Relaxed structures from a DFT study of these cases:
- tricarbonyl(trimethylenemethane)ruthenium adsorbed on a full inhibitor layer of butylphosphonic acid (bound by BuPO3H2 → PC4H10O3* + ½ H2; 5.7 per nm²) on bare Ru(0001)
- the reaction Ru(tmm)(CO)3 → Ru(tmm)(CO)2* + CO* (Ru(tmm)(CO)3 = tricarbonyl(trimethylenemethane)ruthenium) at a full inhibitor layer of butylphosphonic acid (bound by BuPO3H2 → PC4H10O3* + ½ H2; 5.7 per nm²) on bare Ru(0001)
- the reaction [C4H11O3P]* + Ru(tmm)(CO)3 → [C4H11O3P]Ru(tmm)(CO)2* + CO (Ru(tmm)(CO)3 = tricarbonyl(trimethylenemethane)ruthenium) at a full inhibitor layer of butylphosphonic acid (bound by BuPO3H2 → PC4H10O3* + ½ H2; 5.7 per nm²) on bare Ru(0001)
- the reaction Ru(tmm)(CO)3 → C7H5O3Ru* + H* (by C-H scission; Ru(tmm)(CO)3 = tricarbonyl(trimethylenemethane)ruthenium) at a full inhibitor layer of butylphosphonic acid (bound by BuPO3H2 → PC4H10O3* + ½ H2; 5.7 per nm²) on bare Ru(0001)
- tricarbonyl(trimethylenemethane)ruthenium adsorbed on a full inhibitor layer of butylphosphonic acid (bound by BuPO3H2 → PC4H10O3* + ½ H2; 5.7 per nm²), less one molecule per cell, on bare Ru(0001)
- the reaction Ru(tmm)(CO)3 → C7H5O3Ru* + H* (by C-H scission; Ru(tmm)(CO)3 = tricarbonyl(trimethylenemethane)ruthenium) at a full inhibitor layer of butylphosphonic acid (bound by BuPO3H2 → PC4H10O3* + ½ H2; 5.7 per nm²), less one molecule per cell, on bare Ru(0001)
- the reaction Ru(tmm)(CO)3 → Ru(tmm)(CO)2* + CO* (Ru(tmm)(CO)3 = tricarbonyl(trimethylenemethane)ruthenium) at a full inhibitor layer of butylphosphonic acid (bound by BuPO3H2 → PC4H10O3* + ½ H2; 5.7 per nm²), less one molecule per cell, on bare Ru(0001)
- the reaction [C4H11O3P]* + Ru(tmm)(CO)3 → [C4H11O3P]Ru(tmm)(CO)2* + CO (Ru(tmm)(CO)3 = tricarbonyl(trimethylenemethane)ruthenium) at a full inhibitor layer of butylphosphonic acid (bound by BuPO3H2 → PC4H10O3* + ½ H2; 5.7 per nm²), less one molecule per cell, on bare Ru(0001)

They can include metastable forms and reference structures, such as a clean host or a free molecule. Learned potentials proposed many of the starting structures, and made any amorphous part.

A slab (C32H80O24P8Ru100), relaxed in r2SCAN+rVV10 with the first 50 atoms held:
244
Lattice="13.485 0 0 -6.7425 11.6784 0 0 0 30" pbc="T T F"
Ru 0 1.557 6
Ru 2.697 1.557 6
Ru 5.394 1.557 6
Ru 8.091 1.557 6
Ru 10.788 1.557 6
Ru -1.349 3.893 6
Ru 1.348 3.893 6
Ru 4.045 3.893 6
Ru 6.742 3.893 6
Ru 9.439 3.893 6
Ru -2.697 6.229 6
Ru 0 6.229 6
Ru 2.697 6.229 6
Ru 5.394 6.229 6
Ru 8.091 6.229 6
Ru -4.046 8.564 6
Ru -1.349 8.564 6
Ru 1.348 8.564 6
Ru 4.045 8.564 6
Ru 6.742 8.564 6
Ru -5.394 10.9 6
Ru -2.697 10.9 6
Ru 0 10.9 6
Ru 2.697 10.9 6
Ru 5.394 10.9 6
Ru 1.348 0.779 8.126
Ru 4.045 0.779 8.126
Ru 6.742 0.779 8.126
Ru 9.439 0.779 8.126
Ru 12.136 0.779 8.126
Ru 0 3.114 8.126
Ru 2.697 3.114 8.126
Ru 5.394 3.114 8.126
Ru 8.091 3.114 8.126
Ru 10.788 3.114 8.126
Ru -1.349 5.45 8.126
Ru 1.348 5.45 8.126
Ru 4.045 5.45 8.126
Ru 6.742 5.45 8.126
Ru 9.439 5.45 8.126
Ru -2.697 7.786 8.126
Ru 0 7.786 8.126
Ru 2.697 7.786 8.126
Ru 5.394 7.786 8.126
Ru 8.091 7.786 8.126
Ru -4.046 10.121 8.126
Ru -1.349 10.121 8.126
Ru 1.348 10.121 8.126
Ru 4.045 10.121 8.126
Ru 6.742 10.121 8.126
Ru 10.781 1.551 10.237
Ru -2.703 6.215 10.237
Ru -0.001 6.23 10.237
Ru 2.694 6.235 10.244
Ru 5.404 6.231 10.249
Ru 0.007 1.559 10.253
Ru 2.703 1.562 10.265
Ru 5.408 1.554 10.255
Ru 8.093 1.557 10.27
Ru -1.352 3.888 10.25
Ru 1.348 3.895 10.257
Ru 4.046 3.889 10.256
Ru 6.748 3.896 10.271
Ru 9.43 3.895 10.256
Ru 8.089 6.235 10.256
Ru -4.065 8.57 10.252
Ru -1.343 8.57 10.256
Ru 1.342 8.565 10.283
Ru 4.046 8.57 10.256
Ru 6.74 8.567 10.264
Ru -5.392 10.903 10.266
Ru -2.687 10.892 10.265
Ru 0.013 10.891 10.293
Ru 2.695 10.884 10.281
Ru 5.395 10.9 10.262
Ru -2.736 7.751 12.232
Ru 1.371 0.799 12.305
Ru 4.077 0.784 12.272
Ru 6.753 0.774 12.312
Ru 9.442 0.764 12.293
Ru 12.129 0.818 12.264
Ru -0.031 3.128 12.283
Ru 2.689 3.128 12.301
Ru 5.383 3.112 12.287
Ru 8.118 3.135 12.321
Ru 10.774 3.149 12.264
Ru -1.391 5.428 12.258
Ru 9.466 5.429 12.264
Ru 1.34 5.466 12.272
Ru 4.041 5.462 12.262
Ru 6.753 5.453 12.323
Ru -0.04 7.74 12.303
Ru 2.728 7.784 12.289
Ru 5.399 7.787 12.257
Ru 8.061 7.792 12.33
Ru -4.042 10.128 12.294
Ru -1.332 10.099 12.327
Ru 4.083 10.112 12.321
Ru 6.75 10.128 12.305
Ru 1.363 10.07 12.369
O 4.169 0.756 14.345
O 12.058 0.913 14.339
O 9.321 0.707 14.387
O 5.244 3.176 14.405
O -0.181 3.342 14.384
O 4.042 5.449 14.371
O 1.294 5.463 14.37
O -2.887 7.729 14.372
O -3.969 10.229 14.408
O 8.32 3.093 14.482
O 6.556 5.307 14.468
O -0.501 7.439 14.455
O 3.068 7.777 14.526
O -1.35 9.855 14.489
O 4.387 10.142 14.519
O 1.676 0.755 14.635
O 6.842 1.025 14.626
O 8.125 7.996 14.574
H -3.812 8.067 14.599
O 1.458 9.671 14.595
O 6.777 10.536 14.634
H 6.11 1.696 14.711
O 2.319 3.202 14.714
H 3.36 6.829 14.735
H -6.001 11.278 14.667
H 2.053 2.218 14.759
P 1.007 4.097 14.946
P 5.234 4.628 14.892
P -1.557 8.437 14.932
P -3.731 11.644 14.912
P 8.297 1.657 14.957
H 5.443 8.64 15.045
P 5.361 11.222 14.955
H 0.566 7.24 15.522
P 2.117 8.657 15.465
H 7.334 5.686 15.604
O 5.781 7.895 15.597
P 7.336 7.743 15.824
H -1.162 5.288 16.225
O 1.218 7.609 16.209
H -0.313 1.665 16.446
O 7.587 6.317 16.393
H 3.304 10.347 16.468
C 8.542 1.569 16.736
C 0.71 4.319 16.71
C 5.018 4.572 16.685
C -1.965 8.313 16.681
H -2.956 8.778 16.685
H -2.471 10.996 16.734
C -3.436 11.509 16.681
C 5.346 11.521 16.734
H -1.335 3.644 16.755
H 4.474 3.635 16.835
H 3.316 5.899 16.768
H 11.098 0.254 16.945
H 9.612 1.773 16.867
H -2.136 7.248 16.865
C 2.987 9.387 16.852
H 8.374 0.524 17.018
C -0.783 4.567 16.96
H 1.304 5.176 17.037
H 3.885 8.79 17.039
H 7.613 9.788 17.02
H -4.18 10.825 17.093
H 0.647 0.398 17.178
C -0.346 0.859 17.183
H 4.197 1.718 17.189
H 5.989 4.462 17.167
H 1.058 3.444 17.267
H 7.972 3.548 17.312
C 4.228 5.703 17.339
H 4.807 6.627 17.325
C 7.745 8.733 17.259
H 5.422 10.578 17.278
H 2.453 1.693 17.385
H 6.665 2.376 17.429
C 3.362 1.097 17.524
H -4.68 8.56 17.46
H -0.846 9.945 17.545
C 7.737 2.519 17.606
C -1.14 8.92 17.8
H -3.16 5.591 17.931
H -0.215 8.358 17.92
H 1.322 10.215 17.955
C 2.202 9.593 18.145
C -1.092 5.06 18.369
H -0.706 6.079 18.491
H 6.737 7.244 18.471
C 6.927 8.32 18.492
H 1.829 8.642 18.524
H 5.945 8.805 18.462
C -0.641 1.426 18.57
H 11.818 1.815 18.58
H 10.535 3.983 18.602
H 0.008 2.289 18.747
C -2.587 5.013 18.663
H 3.27 4.418 18.757
C 3.856 5.341 18.772
H 3.346 11.268 18.874
C 3.523 0.733 18.997
H 2.12 6.614 18.959
H -2.831 9.524 18.985
H 4.487 0.228 19.132
C 8.038 2.327 19.089
H -0.555 4.448 19.103
C -1.932 8.908 19.103
H 9.126 2.302 19.231
C 3.075 10.26 19.204
H 4.768 5.117 19.338
H -2.289 7.887 19.289
H 4.018 9.705 19.281
H -3.981 11.664 19.253
H 7.672 1.343 19.407
C 3.062 6.427 19.48
H 3.621 7.367 19.507
H 5.717 11.199 19.557
C 13.035 0.435 19.71
H 7.803 4.403 19.659
H -2.826 5.394 19.658
H 0.603 0.155 19.798
H 2.463 2.426 19.835
H 4.213 2.632 19.774
H 8.571 8.088 19.843
C 7.636 8.658 19.797
H -5.562 9.714 19.801
H 6.349 3.434 19.886
C 3.419 1.907 19.955
C 7.439 3.418 19.965
H -0.761 10.408 20.143
C -1.129 9.391 20.3
H 2.827 6.149 20.51
H -0.256 8.755 20.465
H 1.501 10.91 20.548
C 2.425 10.33 20.576
H 12.728 0.863 20.666
H 2.174 9.331 20.943
H 3.493 1.581 20.994
H 7.697 3.278 21.016
H 6.488 7.29 21.021
C 6.778 8.344 21.013
H 5.859 8.937 21.011
H -1.728 9.388 21.213
H 3.09 10.8 21.305
H 7.308 8.552 21.944
